Relaxed surfaces of GdAg11As3GaSe16 (Cm)

Miller indices refer to the conventional cell with roughly a = 13.2 Å, b = 16.1 Å, c = 10.1 Å, beta = 131.4°. A slab's termination, or an adsorbate's site, needn't be the most stable one. Unless it was free, the lattice is the bulk crystal's, which may come from another functional.

A (001) slab (22 Ag, 6 As, 2 Ga, 2 Gd and 32 Se atoms, net moment 14 μB), relaxed in r2SCAN+rVV10 with the first 32 atoms held:
64
Lattice="10.392 0 0 -2.0353 10.1907 0 0 0 28.5206" pbc="T T F"
Se 2.136 2.604 11.195
Se 5.929 7.231 11.162
Gd 3.974 4.846 11.284
Ag 0.185 0.225 11.797
Se 9.061 4.938 11.781
Se 3.067 9.852 11.781
As 7.677 3.059 11.996
As 1.496 8.127 11.996
Ag 4.095 1.843 12.749
Ag 1.005 4.377 12.749
Ag 8.002 7.295 12.775
Ag 5.586 9.275 12.775
Se 8.746 1.41 13.288
Se 5.795 3.775 13.259
Se 2.567 6.422 13.259
Se -0.33 8.853 13.288
Se 7.651 6.322 15.233
Se 4.701 8.741 15.233
Se 3.637 1.423 15.347
Se 0.683 3.845 15.347
Ag 9.06 2.262 15.899
Ag 0.443 9.328 15.899
Ag 6.532 4.113 16.045
Ag 2.754 7.211 16.045
Se 8.216 10.019 16.063
Ga 6.686 8.154 16.369
As 2.511 3.062 16.608
Se 4.003 4.881 16.789
Ag 9.304 5.148 16.753
Ag 3.227 10.132 16.753
Se 7.064 2.012 17.513
Se 0.589 7.321 17.513
Se 3.429 1.137 7.613
Se 0.444 3.585 7.613
Se 7.815 6.556 7.763
Se 4.899 8.947 7.763
Se 3.984 4.858 8.504
Ga 2.428 2.961 8.749
Ag 6.597 4.508 8.748
Ag 3.129 7.352 8.748
Ag 9.12 2.183 8.855
Ag 0.354 9.371 8.855
As 6.672 8.136 9.045
Ag 5.145 0.072 9.165
Ag -0.937 5.059 9.165
Se 8.168 9.96 9.257
Se 6.769 2.221 9.966
Se 0.853 7.073 9.966
Se 1.781 2.172 18.71
Se 6.325 7.713 18.734
Gd 8.202 10.002 18.829
Ag 4.53 5.525 19.285
Se 9.436 4.673 19.371
Se 2.734 10.168 19.371
As 7.754 3.039 19.59
As 1.462 8.199 19.59
Ag 4.085 2.61 19.817
Ag 1.759 4.517 19.817
Ag 8.534 6.985 19.824
Ag 5.178 9.737 19.824
Se 8.819 1.307 20.838
Se -0.446 8.904 20.838
Se 5.974 3.91 20.876
Se 2.664 6.624 20.876

A (001) slab (22 Ag, 6 As, 2 Ga, 2 Gd and 32 Se atoms, net moment 14 μB), relaxed in r2SCAN+rVV10 with the first 25 atoms held:
64
Lattice="10.392 0 0 -2.0353 10.1907 0 0 0 30.4651" pbc="T T F"
Se 2.136 2.604 13.14
Se 5.929 7.231 13.107
Gd 3.974 4.846 13.228
Ag 0.185 0.225 13.741
Se 9.061 4.938 13.725
Se 3.067 9.852 13.725
As 7.677 3.059 13.941
As 1.496 8.127 13.941
Ag 4.095 1.843 14.694
Ag 1.005 4.377 14.694
Ag 8.002 7.295 14.72
Ag 5.586 9.275 14.72
Se 8.746 1.41 15.233
Se 5.795 3.775 15.203
Se 2.567 6.422 15.203
Se -0.33 8.853 15.233
Se 7.651 6.322 17.177
Se 4.701 8.741 17.177
Se 3.637 1.423 17.292
Se 0.683 3.845 17.292
Ag 9.06 2.262 17.844
Ag 0.443 9.328 17.844
Ag 6.532 4.113 17.99
Ag 2.754 7.211 17.99
Se 8.216 10.019 18.008
Se 0.712 5.789 9.047
Se 0.744 3.422 9.331
Se 3.294 0.899 9.525
Se 7.636 6.671 9.609
Se 4.66 8.887 9.657
Ag 3.039 6.887 9.909
Se 4.225 4.629 10.473
Ga 2.682 2.809 10.727
Ag 6.867 4.452 10.657
Ag 9.223 2.565 10.775
Ag 0.048 9.302 10.92
As 6.471 8.185 10.954
Ag -0.983 5.508 11.193
Se 7.953 10.041 11.196
Ag 2.956 10.135 11.159
Se 1.086 7.08 11.832
Se 6.907 2.177 11.906
Ga 6.701 8.149 18.298
As 2.512 3.037 18.527
Se 3.908 4.946 18.703
Ag -0.988 5.28 18.703
Ag 3.209 10.08 18.795
Se 6.987 2.003 19.422
Se 0.477 7.539 19.68
Se 2.406 1.637 20.535
Ag 5.417 4.978 20.746
Se 6.693 7.444 20.671
Gd -1.682 9.586 20.702
Se 9.437 4.647 21.273
Se 2.951 9.815 21.43
As 7.839 2.868 21.529
Ag 5.438 9.43 21.619
Ag 0.601 2.718 21.764
As 1.631 7.866 21.828
Ag 4.446 2.298 21.875
Ag 8.774 6.884 22.328
Se 9.037 1.058 22.646
Se 6.16 3.783 22.936
Se -0.185 8.872 23.076

A (021) slab (22 Ag, 6 As, 2 Ga, 2 Gd and 32 Se atoms, net moment 14 μB), relaxed in r2SCAN+rVV10 with the first 24 atoms held:
64
Lattice="11.0211 0 0 -0.0518 13.1788 0 0 0 25.5752" pbc="T T F"
Se 9.892 3.147 10.697
Se 9.789 9.991 10.782
Ag 9.825 7.489 11.563
Ag 9.736 0.728 11.656
Ag 3.579 4.036 11.713
Se 6.102 3.392 11.947
Se 6.101 9.375 11.923
Se 3.103 0.059 11.99
Gd 6.03 6.291 12.011
Se 3.155 6.606 12.023
Ag 3.852 10.73 12.03
Ag 5.702 0.314 12.386
Ag 10.326 3.288 13.189
Ag 10.428 9.878 13.31
Se 1.923 9.748 13.585
Ag 1.096 0.909 13.691
Se 1.867 3.413 13.667
Se 9.736 6.03 13.688
Ag 0.985 7.326 13.811
Se 9.956 12.62 13.919
Ag 6.13 10.739 14.168
Ag 6.492 4.048 14.448
Se 6.199 6.618 14.88
Se 6.262 0.072 14.956
Se 3.583 0.127 7.895
Se 6.933 3.137 8.058
Se 7.132 10.073 8.166
Se 4.078 6.333 8.27
Ag 4.981 11.361 8.468
Ag 6.11 7.781 8.764
Ag 5.855 0.969 8.893
Ag 4.617 3.773 8.893
Se 0.182 0.07 9.41
Se 0.467 6.884 9.421
Se 3.072 9.72 9.496
Se 2.258 3.108 9.634
Ag 0.895 10.859 9.573
As 2.351 0.76 9.791
As 2.678 7.413 9.765
Se 7.934 6.368 10.009
Ga 7.745 3.956 10.092
As 7.559 10.573 10.407
Se 7.42 12.949 10.562
Ag 0.623 5.031 11.257
Ag 4.429 2.085 14.082
Se 8.457 9.586 14.995
As 8.452 0.69 15.338
Se 8.728 3.016 15.256
As 8.436 7.262 15.281
Se 2.972 13.127 15.398
Ga 2.714 10.687 15.648
As 2.428 3.955 15.979
Ag 3.971 7.634 15.959
Se 1.914 6.261 16.254
Se 4.62 3.445 16.406
Se 4.816 9.973 16.362
Gd 0.596 -0.001 16.583
Ag 9.607 10.748 16.946
Ag 10.149 4.472 17.014
Ag 0.07 8.323 17.047
Se 1.033 2.788 17.51
Se 9.071 6.744 17.477
Se 8.896 0.028 17.56
Se 1.177 10.584 17.598

A (110) slab (22 Ag, 6 As, 2 Ga, 2 Gd and 32 Se atoms, net moment 14 μB), relaxed in r2SCAN+rVV10 with the first 31 atoms held:
64
Lattice="10.0441 0 0 -4.3515 9.437 0 0 0 31.7843" pbc="T T F"
Se -0.121 1.962 12.347
Se -1.471 9.127 12.393
Ag 4.425 4.16 12.588
Ag -0.23 4.697 12.564
Se 2.293 8.299 13.248
Ag 7.603 1.319 13.39
As 1.568 1.098 13.749
Se 5.844 5.924 13.847
Ag -0.234 7.479 14.013
Se 2.88 2.943 14.396
Ag 4.337 8.002 14.883
Se -0.482 5.166 15.127
As 7.221 4.829 15.395
Se 6.645 2.552 15.521
Se -3.595 9.354 15.667
Se 0.387 9.077 16.117
Ag 1.9 4.281 16.412
Ag 8.688 1.225 16.521
Ag 4.118 2.238 16.596
Se 3.135 6.474 16.707
Se 6.695 5.765 17.515
Gd -1.65 8.098 17.707
Ga 1.751 8.021 17.831
Se 0.151 3.086 17.911
Ag 4.121 4.784 18.429
Se 7.486 0.285 18.707
Ag -1.268 5.005 18.919
Se 3.87 2.284 19.164
Se 0.331 6.987 19.511
As 1.528 2.197 19.586
Se -3.349 9.32 19.704
Se 5.581 4.406 7.727
Se 8.832 2.283 8.108
Ag 7.445 0.364 8.742
Se 2.633 0.953 8.704
Ga 7.305 3.641 9.292
Ag 5.818 6.32 9.311
Se 1.692 7.833 9.288
Gd 3.807 3.317 9.547
Ag -1.72 7.944 9.551
Ag 0.225 1.005 9.861
Se -1.258 5.434 10.106
Ag 4.751 0.429 10.256
Se 5.232 7.988 11.035
Se 6.017 2.579 11.16
As 2.965 7.344 11.191
Se 2.34 5.036 11.365
Ag -2.388 6.607 12.105
Ag 6.173 1.51 20.513
Se 4.536 6.265 20.569
Se 7.31 3.845 20.742
Ag 3.921 8.814 20.989
Ag -1.499 8.282 21.233
Ag 2.124 5.701 21.357
Se 1.024 3.215 21.648
As 6.233 5.456 22.16
Se 4.523 0.698 22.288
Ag 8.399 2.083 22.277
Ag 3.396 3.121 22.619
Se -1.263 6.721 23.296
Se 3.814 9.297 23.505
Se 1.058 6.766 23.571
Se 5.292 4.22 23.85
As 1.489 9.172 24.044
